Relaxed crystal structures

SiS2 (I-42d), relaxed in rev-vdW-DF2:
{"group": "I-42d", "cell": {"a": 5.448, "c": 8.769}, "sites": [["Si", "4a", 0, 0, 0], ["S", "8d", 0.2301, 0.25, 0.125]]}

SiS2 (P3121), relaxed in rev-vdW-DF2:
{"group": "P3_121", "cell": {"a": 5.693, "c": 6.806}, "sites": [["Si", "3a", 0.4523, 0, "1/3"], ["S", "6c", 0.3633, 0.317, 0.2628]]}

SiS2 (P41212), relaxed in rev-vdW-DF2:
{"group": "P4_12_12", "cell": {"a": 5.74, "c": 7.82}, "sites": [["Si", "4a", 0.3324, 0.3324, 0], ["S", "8b", 0.2127, 0.2083, 0.2415]]}

SiS2 (Pa-3), relaxed in rev-vdW-DF2:
{"group": "Pa-3", "cell": {"a": 5.745}, "sites": [["Si", "4a", 0, 0, 0], ["S", "8c", 0.3481, 0.3481, 0.3481]]}

SiS2 (I-42d), relaxed in rev-vdW-DF2:
{"group": "I-42d", "cell": {"a": 8.268, "c": 7.088}, "sites": [["Si", "8d", 0.0735, 0.25, 0.125], ["S", "16e", 0.2365, 0.044, 0.1465]]}

SiS2 (P3121), relaxed in r2SCAN+rVV10:
{"group": "P3_121", "cell": {"a": 5.699, "c": 6.778}, "sites": [["Si", "3a", 0.4532, 0, "1/3"], ["S", "6c", 0.3659, 0.3143, 0.2606]]}
